Relaxed structures: Si0.1875Ge0.8125/Si0.96875Sn0.03125 on Si0.5Ge0.5(001)

Each layer is strained to the substrate's lattice, and an alloy is one quasirandom cell.

A superlattice of the two layers (Ge39Si56Sn), relaxed in r2SCAN:
96
Lattice="7.8362 0 0 0 7.8362 0 0 0 33.1755" pbc="T T T"
Ge 3.924 3.917 0.686
Ge 7.83 3.917 0.67
Ge 3.945 7.835 0.707
Ge 7.809 7.835 0.691
Ge 1.951 0.027 2.125
Ge 1.95 3.89 2.114
Ge 5.885 3.945 2.122
Si 5.885 7.81 2.116
Ge 5.888 1.931 3.496
Si 1.946 1.965 3.526
Ge 1.947 5.871 3.526
Si 5.889 5.904 3.499
Ge 0.017 1.96 4.949
Ge 3.899 1.961 4.898
Ge 3.953 5.877 4.899
Ge 7.8 5.877 4.95
Ge 3.917 0.001 6.327
Si 7.835 0.001 6.328
Ge 3.949 3.918 6.346
Si 7.807 3.918 6.346
Ge 5.906 0.004 7.73
Ge 1.931 3.922 7.732
Si 5.905 3.914 7.73
Ge 1.929 7.832 7.73
Ge 5.888 1.987 9.141
Ge 5.888 5.85 9.141
Ge 1.949 1.954 9.173
Ge 1.95 5.882 9.172
Ge 3.932 1.957 10.585
Ge 7.823 1.958 10.607
Ge 3.923 5.878 10.584
Ge 7.832 5.878 10.606
Ge 0.001 3.918 12.034
Ge 3.917 3.918 12.018
Ge 3.952 7.835 12.036
Ge 7.803 7.835 12.051
Ge 1.963 0.027 13.456
Ge 1.963 3.891 13.466
Ge 5.874 3.946 13.457
Si 5.874 7.811 13.463
Ge 5.875 1.937 14.838
Si 5.875 5.899 14.839
Si 1.962 1.957 14.869
Ge 1.961 5.879 14.87
Ge 0.017 1.959 16.266
Ge 3.901 1.959 16.271
Ge 3.956 5.879 16.271
Ge 7.798 5.879 16.267
Si 7.823 0.001 17.649
Si 3.931 0.001 17.651
Si 3.926 3.919 17.66
Si 7.829 3.919 17.658
Si 1.959 7.83 18.945
Si 5.878 0.007 19.005
Si 1.959 3.925 18.988
Si 5.878 3.912 19.007
Si 1.959 1.93 20.294
Si 1.959 5.906 20.305
Si 5.877 5.878 20.346
Si 5.877 1.959 20.357
Si 0.027 1.938 21.664
Si 3.892 1.938 21.664
Si 0.022 5.899 21.664
Si 3.896 5.899 21.665
Si 0.119 3.918 22.945
Si 3.8 3.918 22.945
Si 0.005 0 23.049
Si 3.914 0 23.05
Si 1.959 -0.001 24.398
Si 5.878 0 24.405
Si 1.959 3.919 24.391
Sn 5.878 3.917 24.398
Si 1.959 1.955 25.745
Si 1.959 5.881 25.745
Si 5.878 1.841 25.852
Si 5.878 5.995 25.852
Si 0.023 1.936 27.133
Si 3.895 1.936 27.13
Si 0.024 5.899 27.133
Si 3.894 5.899 27.13
Si 3.915 3.918 28.448
Si 0.032 0 28.493
Si 3.886 0 28.49
Si 0.004 3.918 28.451
Si 1.961 0.002 29.85
Si 1.961 3.915 29.804
Si 5.875 3.92 29.788
Si 5.875 7.833 29.792
Si 5.875 1.959 31.128
Si 5.875 5.876 31.138
Si 1.961 1.964 31.168
Si 1.961 5.871 31.157
Si 3.933 1.957 32.486
Si 7.821 1.957 32.475
Si 3.92 5.877 32.486
Si 7.834 5.877 32.475
